Relaxed surfaces of Sr6Ti5O18 (P21/c)

Miller indices refer to the conventional cell with roughly a = 23.2 Å, b = 5.5 Å, c = 5.5 Å, beta = 94.9°. A slab's termination, or an adsorbate's site, needn't be the most stable one. Unless it was free, the lattice is the bulk crystal's, which may come from another functional.

A (321) slab (180 O, 60 Sr and 50 Ti atoms), relaxed in r2SCAN+U with the first 141 atoms held:
290
Lattice="12.3876 0 0 -4.242 24.5413 0 0 0 29.4004" pbc="T T F"
O 11.787 1.076 11.961
O 7.562 3.288 11.994
Ti 6.32 13.639 12.028
O 4.212 18.454 12.021
Sr 5.675 23.685 12.047
O 3.868 21.505 12.106
O -2.35 21.757 12.057
Ti 2.578 9.572 12.19
O -0.385 23.745 12.156
O 7.471 18.564 12.324
Sr 1.961 19.515 12.267
Ti 11.205 5.494 12.365
O -2.664 15.875 12.371
O -1.691 16.965 12.405
O 8.444 19.654 12.358
Ti 7.444 1.416 12.539
Sr 3.819 16.014 12.462
O 6.165 11.785 12.573
O 1.912 14.025 12.623
O 2.459 7.7 12.735
Sr 0.105 11.845 12.682
O 8.13 13.772 12.672
O 1.567 17.075 12.708
Ti -0.541 21.89 12.701
O 10.622 9.911 12.768
O 11.137 3.611 12.888
O 6.914 5.818 12.923
Sr 8.746 7.747 12.861
O 4.378 9.693 12.867
Sr 4.995 3.663 13.034
O 0.663 5.612 13.028
O 3.179 24.061 13.032
O 3.194 1.732 13.072
O -0.476 19.905 13.052
O 9.342 1.518 13.182
Ti -2.349 14.06 13.192
O 7.569 22.183 13.235
Sr -2.995 24.105 13.209
O 1.422 21.946 13.326
Ti 6.297 9.994 13.355
Sr 5.651 19.917 13.379
Ti 2.538 5.917 13.532
Ti 11.166 1.839 13.71
O -0.589 14.428 13.739
Sr 7.57 16.457 13.686
O 5.651 14.191 13.83
O 8.121 10.315 13.883
Sr 3.829 12.269 13.856
Ti 3.182 22.314 13.873
O 4.412 6.221 14.037
Sr 0.08 8.17 14.03
O 1.882 10.101 13.992
O 10.041 12.313 14.033
O 1.309 16.469 14.012
O 10.549 6.016 14.142
O 0.698 2.14 14.198
Sr 8.717 4.086 14.203
O 6.326 8.222 14.177
O 6.84 1.922 14.297
O 2.616 4.133 14.33
Ti 1.374 14.485 14.364
O -0.734 19.299 14.357
O -1.079 22.35 14.442
O 5.091 22.602 14.393
Sr 0.728 24.53 14.383
O 11.298 0.048 14.492
Ti 10.019 10.417 14.526
Sr -2.986 20.36 14.603
Ti 6.258 6.339 14.7
O 4.777 16.72 14.707
O 5.75 17.811 14.74
O 2.525 19.409 14.66
O 3.497 20.499 14.693
Sr -1.127 16.859 14.798
Ti 2.497 2.261 14.874
O 1.218 12.63 14.908
Sr 7.546 12.69 15.018
O 3.183 14.617 15.007
O 9.353 14.87 14.959
O 9.009 17.92 15.044
Ti 6.9 22.735 15.036
O 9.901 8.545 15.071
O 5.676 10.757 15.104
O 6.19 4.457 15.224
Sr 3.8 8.592 15.197
O -0.569 10.539 15.203
O 1.967 6.663 15.259
O 2.475 0.365 15.368
O 10.635 2.578 15.408
Sr 0.049 4.509 15.37
O 8.104 6.458 15.363
O 6.965 20.751 15.388
Sr 8.688 0.409 15.545
O 4.395 2.363 15.517
Ti 5.092 14.906 15.528
O 2.623 23.028 15.571
Ti 1.35 10.839 15.69
Sr 0.705 20.762 15.714
O -3.524 22.791 15.661
Ti 9.979 6.762 15.868
Ti 6.22 2.685 16.046
Sr 2.623 17.302 16.022
O 6.852 15.274 16.075
O 3.175 11.16 16.219
Sr -1.118 13.115 16.192
O 0.705 15.036 16.165
Ti -1.764 23.159 16.209
O 9.323 10.946 16.328
O 8.75 17.314 16.348
O -0.534 7.066 16.373
Sr 7.521 9.015 16.366
O 5.095 13.158 16.368
O 8.139 2.985 16.533
Sr 3.77 4.932 16.539
O 5.602 6.861 16.477
O 1.38 9.067 16.512
O 1.894 2.767 16.632
Sr 0.024 0.834 16.718
O 10.057 4.978 16.666
Ti 8.815 15.33 16.7
O 6.707 20.144 16.692
O 0.144 23.447 16.729
O 6.352 0.894 16.828
O 6.362 23.195 16.778
Ti 5.073 11.263 16.862
Sr 4.455 21.205 16.939
Ti 1.312 7.184 17.036
O -0.169 17.566 17.043
O -2.422 20.254 16.996
O -1.449 21.344 17.029
Sr 6.314 17.705 17.133
O 0.803 18.656 17.076
Ti 9.938 3.106 17.21
O 8.659 13.475 17.244
O -1.763 15.463 17.343
O 4.407 15.715 17.294
O 4.954 9.39 17.406
O 0.73 11.602 17.439
Sr 2.6 13.535 17.354
O 4.062 18.766 17.38
Ti 1.954 23.58 17.372
O 6.613 13.098 7.566
O -0.787 4.883 7.882
O -0.42 11.873 8
Sr 10.32 10.059 8.118
O 7.657 0.744 8.181
O 8.679 8.182 8.221
Ti 7.509 12.191 8.727
O 9.33 12.331 8.937
Sr 4.944 14.3 8.923
Ti 0.268 4.16 9.037
O 7.083 10.387 9.074
Ti 8.853 0.069 9.229
Sr 10.027 6.27 9.162
O -1.238 14.566 9.207
O 2.042 4.615 9.252
O -0.504 8.494 9.316
Sr 1.351 10.695 9.269
O 3.346 12.383 9.323
O 10.668 0.506 9.429
Ti -1.066 12.794 9.392
O 0.053 2.416 9.649
Sr 6.455 2.437 9.598
O 8.25 4.277 9.586
Ti 7.817 8.643 9.686
O 3.851 6.494 9.753
O 9.244 17.706 9.758
O 2.927 20.564 9.82
O 4.428 22.866 9.83
O 2.406 15.104 10.046
Sr 8.979 15.313 10.024
O 6.455 15.987 10.04
O 3.379 16.077 9.965
Sr 7.078 18.44 9.99
Ti 3.765 4.815 10.126
Ti 0.003 0.616 10.313
O 6.859 13.033 10.261
O 3.896 2.556 10.393
O 7.414 6.936 10.397
Sr 1.453 7.081 10.435
O -1.178 10.95 10.363
O 0.764 12.922 10.357
Ti 4.44 21.027 10.429
O 3.088 9.222 10.454
Sr 4.994 10.842 10.502
O 5.647 4.654 10.609
O -0.439 4.957 10.569
O 9.338 9.05 10.592
O 6.646 20.974 10.694
O 8.307 0.936 10.771
Sr 9.953 2.882 10.758
Ti 2.605 13.123 10.801
O 8.097 23.294 10.794
O 1.86 0.728 10.872
Sr 1.857 22.865 10.891
Ti 7.504 5.091 11.023
Ti -1.05 9.157 10.979
O 4.943 19.129 11.02
Sr -1.681 19.059 11.059
Sr 0.026 15.244 11.175
O 0.19 21.119 11.16
Ti 3.649 1.061 11.43
O 4.452 13.722 11.419
O 6.474 15.662 11.468
O 6.749 9.299 11.639
O 0.703 9.487 11.623
Sr 8.91 11.407 11.582
O -1.813 13.376 11.55
Ti 8.16 21.627 11.581
O 5.703 1.148 11.723
O 9.417 5.386 11.7
Sr 5.116 7.341 11.724
O -1.092 7.36 11.828
O 2.639 11.538 11.803
Sr 1.267 3.262 11.918
O 3.112 5.007 11.85
O 0.522 17.558 11.927
O 1.279 5.252 17.533
O 7.751 19.663 17.474
O 9.871 1.167 17.622
Sr 7.387 5.335 17.625
O 3.18 7.222 17.64
O 9.421 7.617 17.598
Sr -1.007 9.39 17.575
O 6.837 11.477 17.72
Sr 3.604 1.255 17.817
O 11.8 3.179 17.801
O 5.787 3.385 17.771
Ti 0.12 15.56 17.843
O -2.304 23.845 17.849
Ti 8.893 11.676 17.937
O 1.828 21.561 17.922
O 3.828 23.52 17.983
O 8.077 16.094 18.242
Sr 8.243 21.975 18.233
Ti 4.938 7.577 18.327
Sr -2.419 18.152 18.336
Ti 1.18 3.507 18.393
O 3.335 18.107 18.381
O -1.804 12.013 18.519
Sr 6.396 14.382 18.531
O 4.2 11.713 18.638
O 0.192 13.961 18.608
Ti 5.667 24.097 18.618
O 1.662 16.263 18.719
O 3.19 3.625 18.813
O 0.717 7.587 18.758
O 6.897 7.851 18.84
Sr 2.38 9.743 18.766
Sr 7.53 1.826 18.89
O 9.359 3.568 18.929
Sr 11.203 5.783 18.922
O 1.31 1.728 19.039
O 5.085 5.718 18.994
Ti 3.803 16.175 18.97
O 7.51 24.312 19.041
O 8.707 10.051 19.073
O 1.408 24.175 19.138
Ti 8.682 8.164 19.21
Ti 0.113 11.955 19.156
Sr 1.191 18.769 19.416
O 4.897 21.15 19.422
O 1.804 21.228 19.351
Sr -0.716 21.899 19.382
O 5.866 22.138 19.36
O -0.021 10.296 19.619
O 3.849 14.334 19.559
O 5.307 16.657 19.604
O -0.975 19.512 19.648
Ti 4.728 4.002 19.709
O 4.221 8.37 19.801
Sr 5.95 10.224 19.825
Sr 2.489 6.215 19.931
O 1.856 12.134 20.029
Ti -3.062 24.434 20.013
O 9.174 0.308 20.089
Sr 11.152 2.02 20.116
O 0.687 4.238 20.071
Ti 3.647 12.587 20.171
O -2.887 22.663 20.202
O 5.463 2.27 20.329
O 9.561 7.133 20.27
O 3.185 0.353 20.47
Sr 3.332 22.899 20.468
Ti 5.01 0.471 20.676
O 3.862 4.472 21.171
O 4.822 11.883 21.237
Sr 2.203 2.615 21.271
O 0.529 0.829 21.395
O 1.655 24.093 21.833

A (12-1) slab (180 O, 60 Sr and 50 Ti atoms), relaxed in r2SCAN+U with the first 136 atoms held:
290
Lattice="12.3876 0 0 3.1562 23.1312 0 0 0 29.7217" pbc="T T F"
Ti 9.976 3.376 11.991
O 4.427 12.821 11.997
Sr 3.786 5.34 12.126
O 2.562 18.568 12.122
O 8.802 18.809 12.109
Ti 9.996 7.247 12.242
O 9.681 9.239 12.224
O 9.998 5.309 12.305
Sr 10.555 12.7 12.3
O 8.716 22.465 12.339
O 14.966 22.695 12.326
Sr 3.776 9.329 12.363
Ti 4.363 14.778 12.476
Sr 10.578 16.684 12.603
O 11.776 3.213 12.659
O 5.633 3.453 12.656
O 10.653 10.223 12.695
O 4.518 16.695 12.728
Ti 4.386 18.649 12.736
O 4.357 20.602 12.7
O 5.608 7.109 12.878
O 11.756 7.363 12.891
O 4.169 11.739 12.945
Sr 10.603 20.591 12.854
O 1.524 10.201 13.017
Ti 4.425 22.536 12.981
Sr 7.478 1.349 13.108
O 6.326 14.577 13.071
O 12.473 14.831 13.084
Ti 1.307 3.291 13.226
O 1.175 5.245 13.234
O 1.337 1.338 13.262
O 7.428 11.717 13.267
O 12.448 18.487 13.306
O 6.306 18.727 13.303
Sr 7.503 5.256 13.359
Ti 1.331 7.162 13.485
Sr 1.918 12.61 13.599
O 6.271 22.376 13.635
O 12.522 22.606 13.622
Sr 7.527 9.24 13.662
O 8.401 12.701 13.738
Ti 8.086 14.693 13.72
O 8.083 16.631 13.657
O 3.132 3.371 13.839
Sr 14.296 16.599 13.836
O 9.28 3.131 13.853
O 1.266 9.119 13.965
Ti 8.105 18.564 13.971
O 3.141 7.023 14.127
Sr 14.325 20.505 14.095
O 4.911 1.273 14.211
O 9.31 7.274 14.185
O 8.224 20.497 14.229
Ti 8.146 22.45 14.22
Sr 11.198 1.264 14.345
O 3.825 14.496 14.255
O 9.994 14.746 14.312
Ti 5.03 3.206 14.469
O 11.869 12.65 14.475
Sr 11.227 5.17 14.604
O 10.003 18.398 14.601
O 3.855 18.638 14.587
Ti 5.049 7.077 14.72
O 4.734 9.069 14.702
O 5.052 5.139 14.783
Sr 11.217 9.159 14.841
Sr 5.608 12.529 14.778
O 3.769 22.295 14.817
O 10.02 22.525 14.805
Ti 11.804 14.608 14.955
O 6.829 3.043 15.137
O 0.687 3.282 15.134
Sr 5.632 16.514 15.081
O 5.707 10.052 15.173
O 11.96 16.525 15.206
Ti 11.828 18.479 15.214
O 11.798 20.432 15.178
Sr 5.657 20.42 15.332
O 13.05 6.939 15.356
O 6.809 7.193 15.369
O 11.61 11.569 15.423
O 8.966 10.03 15.495
O 13.767 14.407 15.549
Ti 11.866 22.365 15.459
Sr 2.532 1.179 15.586
O 7.526 14.66 15.562
O 8.778 1.168 15.74
Ti 8.749 3.121 15.704
O 8.617 5.075 15.712
O 2.482 11.547 15.745
Sr 2.557 5.086 15.837
O 7.502 18.317 15.784
O 13.747 18.556 15.781
Ti 8.772 6.991 15.963
Sr 2.58 9.07 16.14
Sr 9.359 12.44 16.077
O 3.136 16.461 16.135
O 13.712 22.206 16.113
O 7.575 22.436 16.101
O 3.454 12.531 16.216
Ti 3.139 14.523 16.198
O 4.333 2.961 16.331
O 10.573 3.201 16.317
Sr 9.349 16.429 16.314
O 8.708 8.949 16.443
Ti 3.159 18.394 16.449
O 10.582 6.853 16.606
Sr 9.378 20.335 16.573
O 12.352 1.103 16.689
O 4.364 7.104 16.663
O 11.266 14.325 16.733
O 3.277 20.327 16.707
Ti 3.199 22.28 16.698
Sr 6.251 1.094 16.823
O 5.048 14.576 16.791
Ti 12.471 3.035 16.947
O 6.922 12.48 16.953
Sr 6.28 5 17.082
O 5.057 18.228 17.079
O 11.296 18.468 17.065
Ti 12.49 6.907 17.198
O 12.175 8.898 17.18
O 12.493 4.969 17.261
Sr 6.271 8.989 17.319
Sr 13.049 12.359 17.256
O 11.21 22.125 17.296
O 5.074 22.355 17.283
Ti 6.857 14.438 17.433
O 1.883 2.873 17.615
O 8.128 3.112 17.612
Sr 13.073 16.344 17.559
O 13.148 9.882 17.651
O 7.013 16.354 17.684
Ti 6.881 18.309 17.692
O 6.852 20.261 17.656
O 3.677 3.753 7.842
O 3.663 7.414 8.033
O 4.83 11.929 8.243
Sr 5.133 1.7 8.345
Sr 5.204 5.557 8.439
Sr 4.931 9.496 8.509
O 3.778 14.976 8.47
O 5.704 13.015 8.704
O 5.663 16.959 8.833
O 3.714 18.982 8.779
O 3.9 22.916 8.843
O 10.231 23.042 8.78
O 6.847 3.512 8.911
Ti 5.499 15.046 8.856
Ti 5.448 18.887 9.147
O 6.799 7.724 9.21
O 1.495 8.824 9.164
O 2.602 1.694 9.253
O 5.678 20.85 9.286
Sr 11.752 21.054 9.341
Ti 2.82 3.565 9.384
O 7.602 14.847 9.387
Ti 5.545 22.766 9.38
Ti 2.75 7.379 9.545
Sr 8.681 1.612 9.564
O 2.272 5.508 9.655
Sr 3.277 12.962 9.739
O 7.569 18.82 9.684
O 2.66 9.455 9.824
O 7.586 22.92 9.753
Sr 8.796 5.5 9.887
O 9.772 13.009 9.854
O 13.506 22.752 9.867
Sr 8.476 9.501 10.126
Ti 9.261 14.882 10.092
Sr 3.242 16.868 10.084
O 10.534 3.595 10.187
O 9.472 20.722 10.195
O 4.379 3.578 10.336
O 8.981 11.86 10.258
O 9.426 16.853 10.26
Ti 9.223 18.733 10.331
Sr 3.173 20.946 10.263
O 10.507 7.223 10.437
O 6.083 10.381 10.436
Ti 9.336 22.617 10.359
Sr 12.405 1.514 10.606
O 4.365 7.403 10.559
O 11.327 14.879 10.619
Ti 6.333 3.447 10.737
O 6.295 5.449 10.746
O 5.177 14.947 10.683
O 11.367 18.888 10.687
O 6.268 1.564 10.755
O 5.136 18.632 10.93
Sr 12.436 5.433 10.994
Ti 6.262 7.323 10.96
Sr 6.82 12.811 11.033
O 13.545 13.063 11.024
O 12.622 11.949 11.146
O 13.227 16.838 11.066
Sr 12.534 9.443 11.195
O 5.15 22.801 11.189
O 1.739 3.336 11.328
Ti 12.957 14.922 11.313
Sr 6.882 16.756 11.295
O 11.219 22.54 11.264
O 8.095 3.536 11.414
O 6.303 9.359 11.47
O 13.266 20.577 11.482
Ti 12.996 18.672 11.581
Sr 6.899 20.679 11.587
O 8.079 7.27 11.676
O 1.805 7.467 11.713
O 2.628 14.958 11.693
Ti 13.092 22.665 11.67
O 9.844 1.448 11.785
O 8.783 14.675 11.829
Sr 3.799 1.44 11.876
O 8.075 6.795 17.82
O 6.298 11.458 17.804
Sr 13.092 20.101 17.798
O 1.861 7.065 17.988
O 8.78 14.204 18.013
O 2.658 14.449 18.025
Sr 9.942 1.014 18.058
Ti 3.91 2.918 18.104
Ti 6.864 22.232 18.105
O 2.614 18.176 18.239
O 8.78 18.394 18.206
O 3.698 1.074 18.335
Sr 9.982 4.998 18.313
O 3.494 4.862 18.418
Ti 3.962 6.764 18.4
O 3.632 9.706 18.351
O 9.863 11.429 18.409
Sr 4.176 12.389 18.568
O 10.969 12.356 18.649
O 10.469 16.277 18.642
O 15.016 22.191 18.616
O 11.622 2.805 18.745
O 5.64 2.999 18.722
Ti 10.538 14.406 18.744
Sr 4.367 16.265 18.661
O 8.772 22.013 18.667
Sr 10.081 9.001 18.753
Sr 4.48 20.061 18.931
O 5.603 6.487 19.042
O 11.671 6.959 18.985
Ti 10.655 22.183 19.032
O 7.43 0.899 19.147
O 12.46 14.438 19.146
Ti 10.512 18.304 19.08
O 3.976 8.558 19.212
O 6.289 14.126 19.187
O 10.568 20.192 19.256
Ti 7.618 2.927 19.359
Sr 1.259 0.763 19.549
Sr 7.866 12.162 19.512
O 12.434 17.974 19.49
O 6.35 18.245 19.526
Sr 1.248 4.85 19.6
Ti 7.609 6.732 19.617
O 7.888 9.694 19.636
O 7.591 4.726 19.692
O 6.139 21.813 19.714
O 7.002 8.554 19.771
Sr 1.548 8.914 19.761
O 1.786 12.311 19.822
O 12.474 22.095 19.751
Sr 8.115 16.176 19.856
O 9.332 2.575 20.13
Sr 8.05 20.024 20.078
Ti 14.057 14.407 20.187
O 2.298 16.206 20.161
O 9.25 6.877 20.292
Ti 14.225 21.783 20.275
Ti 14.03 18.069 20.432
O 14.665 19.935 20.366
Ti 11.228 3.044 20.538
O 9.989 14.242 20.517
O 11.178 4.848 20.631
O 2.901 12.933 20.581
O 11.854 9.842 20.725
O 9.736 17.893 20.68
Ti 11.406 6.852 20.77
O 0.51 2.707 20.991
Sr 11.773 12.335 20.956
O 13.122 6.833 21.128
O 10.991 8.725 21.101
O 15.034 22.994 21.169
Sr 11.59 16.262 21.372
O 13.087 14.306 21.659
O 13.383 17.811 21.975

A (011) slab (108 O, 36 Sr and 30 Ti atoms), relaxed in r2SCAN+U with the first 62 atoms held:
174
Lattice="7.8448 0 0 -1.4135 23.1205 0 0 0 27.1561" pbc="T T F"
O 1.709 11.646 11.626
O 2.759 12.663 11.615
O 0.54 14.479 11.823
Ti 2.412 14.642 11.783
Ti 6.33 14.642 11.787
O 4.408 14.733 11.836
O 6.516 16.571 11.841
O 6.283 12.638 12.011
O 4.428 18.391 12.029
Ti 2.425 18.513 12.042
Ti 6.351 18.513 12.039
O 2.347 16.556 12.086
O 0.504 18.625 12.122
O 2.578 20.46 12.08
O 0.061 1.23 12.311
O 6.269 20.446 12.31
O 0.497 22.287 12.258
Ti 2.458 22.398 12.311
Ti 6.38 22.398 12.311
O 4.419 22.509 12.363
O 3.752 1.215 12.541
O 5.826 3.051 12.499
O 3.983 5.119 12.535
Ti -0.021 3.162 12.582
Ti 3.904 3.163 12.579
O 1.901 3.284 12.592
O 0.047 9.037 12.61
O -0.186 5.104 12.78
O 1.921 6.943 12.785
Ti -0.001 7.034 12.834
Ti 3.918 7.033 12.838
O 5.79 7.196 12.798
O 3.57 9.013 13.006
O 4.62 10.029 12.995
Sr 0.473 12.441 13.6
Sr 4.348 12.438 13.647
O -0.031 9.985 13.719
O 2.449 14.356 13.824
O 6.369 14.613 13.785
Sr 0.453 16.427 13.877
Sr 4.38 16.427 13.872
O 6.337 18.268 14.03
O 2.493 18.506 14.043
Sr 0.477 20.333 14.136
Sr 4.398 20.333 14.137
O 2.404 22.164 14.261
O 6.417 22.392 14.275
Sr 1.913 1.102 14.4
Sr 5.837 1.102 14.399
O -0.102 2.928 14.493
O 3.898 3.167 14.506
Sr 1.937 5.008 14.659
Sr 5.855 5.007 14.664
O -0.058 7.078 14.712
O 3.866 6.822 14.751
O 2.421 11.45 14.817
Sr 1.917 8.994 14.936
Sr 5.887 8.997 14.889
O 5.615 11.406 15.541
O 6.665 12.422 15.53
Ti 2.391 14.401 15.702
Ti 6.317 14.401 15.698
O 6.363 13.025 7.83
O 4.41 14.934 7.947
O 0.477 14.956 7.947
O 2.468 16.938 7.909
O 0.01 9.035 8.036
O 2.412 13.04 8.033
Ti 2.416 14.801 8.032
Ti 6.355 14.761 8.002
O 6.372 16.921 8.134
Ti 2.413 18.705 8.226
Ti 6.346 18.741 8.25
O 0.506 18.841 8.154
O 4.435 18.853 8.2
O 6.404 20.789 8.165
O 2.468 20.783 8.335
O 3.876 1.53 8.418
O 4.442 22.708 8.398
Ti 2.429 22.63 8.498
Ti 6.34 22.592 8.487
O 0.517 22.709 8.46
O -0.041 1.535 8.607
O 1.893 3.489 8.647
O 3.656 9.28 8.616
O 5.82 3.466 8.709
O -0.075 5.455 8.685
Ti 3.936 3.336 8.75
Ti 0.024 3.381 8.752
O 3.89 5.404 8.887
Ti 0.014 7.241 8.972
Ti 3.951 7.222 9.035
O 1.916 7.367 8.991
O 5.808 7.467 8.983
O 0.077 9.672 9.25
Sr 0.406 12.522 9.35
Sr 4.411 12.652 9.369
O 3.996 10.135 9.637
O 6.37 14.652 9.894
O 2.454 14.98 9.888
Sr 0.465 16.667 9.868
Sr 4.401 16.676 9.858
O 2.425 18.559 10.082
O 6.41 18.795 10.102
Sr 0.497 20.585 10.13
Sr 4.393 20.578 10.138
O 6.341 22.435 10.326
O 2.5 22.652 10.34
Sr 1.92 1.339 10.398
Sr 5.869 1.346 10.393
O 3.831 3.184 10.573
O -0.013 3.425 10.588
Sr 1.957 5.227 10.656
Sr 5.892 5.229 10.66
O 3.879 7.372 10.843
O -0.058 7.165 10.852
O 6.325 11.743 10.873
Sr 2.008 9.184 10.961
Sr 5.937 9.205 10.991
O 4.404 14.174 15.688
O 0.458 14.577 15.652
O 2.607 16.35 15.734
O 2.115 12.346 15.891
O 6.144 16.354 15.86
O 0.476 18.13 15.98
Ti 2.436 18.224 16.031
Ti 6.33 18.212 16.018
O 4.396 18.464 16.009
O 6.51 20.243 16.036
O 2.281 20.231 16.21
O 4.402 22.04 16.225
O 4 1.014 16.277
Ti 2.423 22.099 16.292
Ti 6.364 22.107 16.292
O 0.482 22.329 16.268
O 7.624 0.999 16.454
O 1.893 2.785 16.473
Ti -0.08 2.881 16.549
O 5.814 3.109 16.519
O 0.109 4.883 16.462
O 4.079 8.771 16.515
Ti 3.852 2.888 16.555
O 3.658 4.877 16.702
O 5.821 6.637 16.733
O 1.854 7.051 16.735
Ti -0.111 6.734 16.833
Ti 3.773 6.772 16.81
O 0.491 9.825 16.801
O -0.459 8.757 17.041
O 3.5 9.668 17.501
O 2.439 14.442 17.611
O 6.41 14.417 17.608
Sr 0.462 16.086 17.634
Sr 4.373 16.059 17.634
Sr -0.002 12.138 17.823
Sr 3.896 12.122 17.781
O 2.45 18.12 17.926
O 6.363 18.246 17.932
Sr 0.424 19.977 17.88
Sr 4.401 20.019 17.893
Sr 1.901 0.809 18.139
Sr 5.767 0.789 18.127
O 6.364 22.001 18.189
O 2.457 22.163 18.198
O 3.856 2.749 18.44
O -0.057 2.93 18.44
Sr 1.82 4.712 18.405
Sr 5.793 4.746 18.411
Sr 5.518 8.859 18.619
O -0.05 6.468 18.669
O 3.819 6.829 18.655
Sr 1.635 8.821 18.698
O 5.898 11.115 18.788
O 1.907 11.145 19

A (011) slab (108 O, 36 Sr and 30 Ti atoms), relaxed in r2SCAN+U with the first 62 atoms held:
174
Lattice="7.8448 0 0 -1.4135 23.1205 0 0 0 27.1561" pbc="T T F"
O 1.709 11.646 11.626
O 2.759 12.663 11.615
O 0.54 14.479 11.823
Ti 2.412 14.642 11.783
Ti 6.33 14.642 11.787
O 4.408 14.733 11.836
O 6.516 16.571 11.841
O 6.283 12.638 12.011
O 4.428 18.391 12.029
Ti 2.425 18.513 12.042
Ti 6.351 18.513 12.039
O 2.347 16.556 12.086
O 0.504 18.625 12.122
O 2.578 20.46 12.08
O 0.061 1.23 12.311
O 6.269 20.446 12.31
O 0.497 22.287 12.258
Ti 2.458 22.398 12.311
Ti 6.38 22.398 12.311
O 4.419 22.509 12.363
O 3.752 1.215 12.541
O 5.826 3.051 12.499
O 3.983 5.119 12.535
Ti -0.021 3.162 12.582
Ti 3.904 3.163 12.579
O 1.901 3.284 12.592
O 0.047 9.037 12.61
O -0.186 5.104 12.78
O 1.921 6.943 12.785
Ti -0.001 7.034 12.834
Ti 3.918 7.033 12.838
O 5.79 7.196 12.798
O 3.57 9.013 13.006
O 4.62 10.029 12.995
Sr 0.473 12.441 13.6
Sr 4.348 12.438 13.647
O -0.031 9.985 13.719
O 2.449 14.356 13.824
O 6.369 14.613 13.785
Sr 0.453 16.427 13.877
Sr 4.38 16.427 13.872
O 6.337 18.268 14.03
O 2.493 18.506 14.043
Sr 0.477 20.333 14.136
Sr 4.398 20.333 14.137
O 2.404 22.164 14.261
O 6.417 22.392 14.275
Sr 1.913 1.102 14.4
Sr 5.837 1.102 14.399
O -0.102 2.928 14.493
O 3.898 3.167 14.506
Sr 1.937 5.008 14.659
Sr 5.855 5.007 14.664
O -0.058 7.078 14.712
O 3.866 6.822 14.751
O 2.421 11.45 14.817
Sr 1.917 8.994 14.936
Sr 5.887 8.997 14.889
O 5.615 11.406 15.541
O 6.665 12.422 15.53
Ti 2.391 14.401 15.702
Ti 6.317 14.401 15.698
O 6.354 13.028 7.83
O 4.396 14.937 7.945
O 2.434 16.939 7.909
O -0.003 9.015 8.002
O 2.403 13.042 8.035
Ti 2.422 14.803 8.033
Ti 6.357 14.765 8.002
O 0.465 14.953 7.952
O 6.352 16.922 8.135
Ti 2.475 18.709 8.229
Ti 6.409 18.746 8.249
O 0.465 18.848 8.153
O 4.392 18.844 8.206
O 6.347 20.787 8.166
O 2.433 20.783 8.337
O 3.831 1.526 8.417
O 4.388 22.715 8.398
Ti 2.521 22.634 8.495
Ti 6.427 22.594 8.49
O 0.459 22.697 8.461
O -0.066 1.532 8.605
O 1.876 3.49 8.648
O 3.647 9.274 8.619
O 5.803 3.455 8.706
O -0.091 5.451 8.694
Ti 3.933 3.335 8.751
Ti 0.021 3.382 8.752
O 3.882 5.396 8.888
Ti 0.011 7.243 8.97
Ti 3.944 7.216 9.035
O 1.909 7.352 8.996
O 5.798 7.461 8.985
O 0.06 9.615 9.236
Sr 0.4 12.533 9.356
Sr 4.409 12.65 9.369
O 3.995 10.138 9.63
O 6.364 14.653 9.894
O 2.454 14.981 9.888
Sr 0.476 16.67 9.863
Sr 4.414 16.677 9.861
O 2.413 18.558 10.083
O 6.408 18.796 10.103
Sr 0.528 20.586 10.136
Sr 4.42 20.579 10.133
O 6.33 22.436 10.328
O 2.491 22.652 10.341
Sr 1.931 1.339 10.394
Sr 5.882 1.347 10.402
O 3.825 3.18 10.574
O -0.023 3.42 10.589
Sr 1.949 5.229 10.656
Sr 5.891 5.231 10.659
O 3.876 7.371 10.845
O -0.064 7.162 10.857
O 6.328 11.742 10.871
Sr 2.007 9.179 10.953
Sr 5.931 9.2 10.988
O 4.403 14.173 15.688
O 0.458 14.576 15.653
O 2.606 16.349 15.734
O 2.112 12.344 15.889
O 6.145 16.353 15.861
O 0.476 18.129 15.98
Ti 2.436 18.224 16.03
Ti 6.33 18.212 16.018
O 4.396 18.462 16.01
O 6.51 20.242 16.036
O 2.282 20.23 16.211
O 4.402 22.039 16.225
O 4.001 1.013 16.277
Ti 2.423 22.1 16.291
Ti 6.363 22.108 16.291
O 0.482 22.328 16.268
O 7.624 0.999 16.454
O 1.894 2.783 16.473
Ti -0.082 2.881 16.549
O 5.815 3.109 16.519
O 0.112 4.883 16.462
O 4.083 8.77 16.517
Ti 3.85 2.889 16.554
O 3.657 4.877 16.701
O 5.822 6.634 16.733
O 1.855 7.053 16.735
Ti -0.113 6.734 16.831
Ti 3.771 6.772 16.809
O 0.482 9.829 16.795
O -0.46 8.757 17.047
O 3.494 9.663 17.501
O 2.439 14.438 17.611
O 6.409 14.415 17.61
Sr 0.462 16.088 17.634
Sr 4.372 16.06 17.634
Sr -0.004 12.141 17.825
Sr 3.897 12.119 17.778
O 2.449 18.118 17.926
O 6.364 18.246 17.932
Sr 0.424 19.979 17.88
Sr 4.401 20.02 17.892
Sr 1.9 0.81 18.138
Sr 5.765 0.79 18.127
O 6.365 21.999 18.189
O 2.457 22.162 18.197
O 3.857 2.748 18.44
O -0.056 2.929 18.44
Sr 1.819 4.712 18.405
Sr 5.79 4.747 18.411
Sr 5.513 8.858 18.621
O -0.049 6.469 18.668
O 3.821 6.824 18.655
Sr 1.627 8.821 18.696
O 5.897 11.112 18.793
O 1.903 11.145 19.003
